Relaxed structures: Si0.25Ge0.75/Si0.5Ge0.5 on Ge(110)

Each layer is strained to the substrate's lattice, and an alloy is one quasirandom cell.

A superlattice of the two layers (Ge80Si48), relaxed in r2SCAN:
128
Lattice="7.9903 0 0 0 11.3 0 0 0 31.2503" pbc="T T T"
Ge 0.004 0.014 0.95
Ge 3.992 0.022 0.928
Ge 2.004 4.265 0.952
Ge 5.987 4.282 0.969
Si 7.989 5.647 0.972
Si 3.996 5.666 1.011
Ge 2.008 9.885 0.965
Ge 5.983 9.876 0.959
Ge 4 1.42 2.933
Ge 7.988 1.424 2.949
Ge 5.991 2.841 2.947
Ge 7.989 7.035 2.926
Ge 2.029 8.431 2.936
Ge 2.003 2.857 2.974
Si 3.996 7.016 2.959
Ge 5.961 8.446 2.969
Si 2.03 4.279 4.912
Ge 5.961 4.251 4.941
Ge 0.02 5.625 4.923
Si 3.978 5.649 4.901
Si 5.989 9.847 4.934
Ge 2.002 9.881 4.911
Ge 4.034 11.271 4.911
Ge 7.952 11.265 4.913
Ge 2.008 2.862 6.849
Ge 4.025 1.447 6.872
Ge 7.962 1.454 6.868
Si 5.985 2.847 6.887
Ge 4.023 7.048 6.875
Ge 7.962 7.072 6.899
Ge 2.002 8.454 6.885
Si 5.987 8.469 6.855
Ge 4.002 0.006 8.846
Ge 7.985 0 8.845
Ge 2.002 4.303 8.841
Ge 5.988 4.273 8.828
Si 7.978 5.653 8.834
Ge 5.985 9.86 8.824
Si 4.007 5.673 8.861
Ge 2.006 9.89 8.852
Ge 4.001 1.424 10.832
Ge 7.987 1.427 10.829
Ge 5.991 2.845 10.821
Ge 2.002 2.862 10.84
Si 4 7.017 10.813
Ge 7.985 7.035 10.789
Ge 2.028 8.427 10.816
Ge 5.961 8.441 10.836
Si 2.032 4.279 12.782
Ge 5.958 4.252 12.82
Ge 0.021 5.629 12.788
Si 3.977 5.652 12.755
Ge 2.005 9.879 12.792
Si 5.985 9.851 12.793
Ge 4.032 11.271 12.805
Ge 7.953 11.262 12.79
Ge 7.963 1.454 14.739
Ge 2.014 2.846 14.707
Ge 4.024 7.047 14.731
Ge 7.96 7.101 14.744
Si 5.978 8.489 14.72
Ge 4.023 1.417 14.789
Si 5.977 2.834 14.761
Ge 2.011 8.474 14.782
Ge 7.981 0.032 16.737
Ge 5.961 4.215 16.731
Ge 2.027 4.261 16.705
Si 4.005 5.646 16.697
Ge 7.978 5.65 16.71
Ge 5.96 9.905 16.68
Si 4.004 0.027 16.754
Ge 2.03 9.926 16.758
Si 4.026 1.392 18.685
Si 7.959 1.448 18.676
Ge 2.013 2.786 18.68
Si 5.976 2.786 18.68
Ge 3.966 7.042 18.661
Ge 0.028 7.105 18.671
Si 2.016 8.491 18.689
Ge 5.975 8.488 18.687
Si 2.029 4.216 20.621
Si 5.961 4.218 20.558
Ge 0 5.579 20.589
Si 3.994 5.58 20.586
Si 2.03 9.917 20.567
Si 5.96 9.921 20.62
Ge 0.001 11.289 20.596
Si 3.993 11.289 20.603
Si 0.029 1.447 22.516
Si 3.965 1.395 22.518
Si 2.012 2.787 22.503
Ge 5.977 2.786 22.496
Ge 4.027 7.039 22.512
Ge 7.958 7.099 22.512
Ge 2.014 8.489 22.499
Si 5.975 8.492 22.498
Ge 2.029 4.224 24.442
Ge 5.96 9.92 24.439
Ge 0 0.046 24.469
Si 3.995 0.042 24.464
Ge 5.96 4.224 24.497
Si 3.995 5.64 24.472
Ge 7.989 5.644 24.475
Ge 2.03 9.921 24.496
Si 4.025 1.389 26.412
Si 7.96 1.446 26.422
Ge 2.014 2.782 26.441
Si 5.976 2.783 26.431
Ge 3.962 7.041 26.433
Ge 0.032 7.105 26.435
Si 2.016 8.496 26.435
Ge 5.975 8.494 26.445
Si 5.964 4.217 28.306
Ge 7.989 5.576 28.35
Si 2.027 9.92 28.312
Ge 0 11.292 28.345
Si 3.995 11.292 28.335
Si 2.026 4.217 28.377
Si 3.996 5.577 28.357
Si 5.963 9.919 28.386
Si 3.966 1.425 30.229
Ge 5.984 2.799 30.248
Ge 2.007 8.468 30.227
Si 0.029 1.448 30.269
Si 2.006 2.803 30.268
Ge 4.027 7.041 30.28
Ge 7.96 7.071 30.291
Si 5.984 8.474 30.258
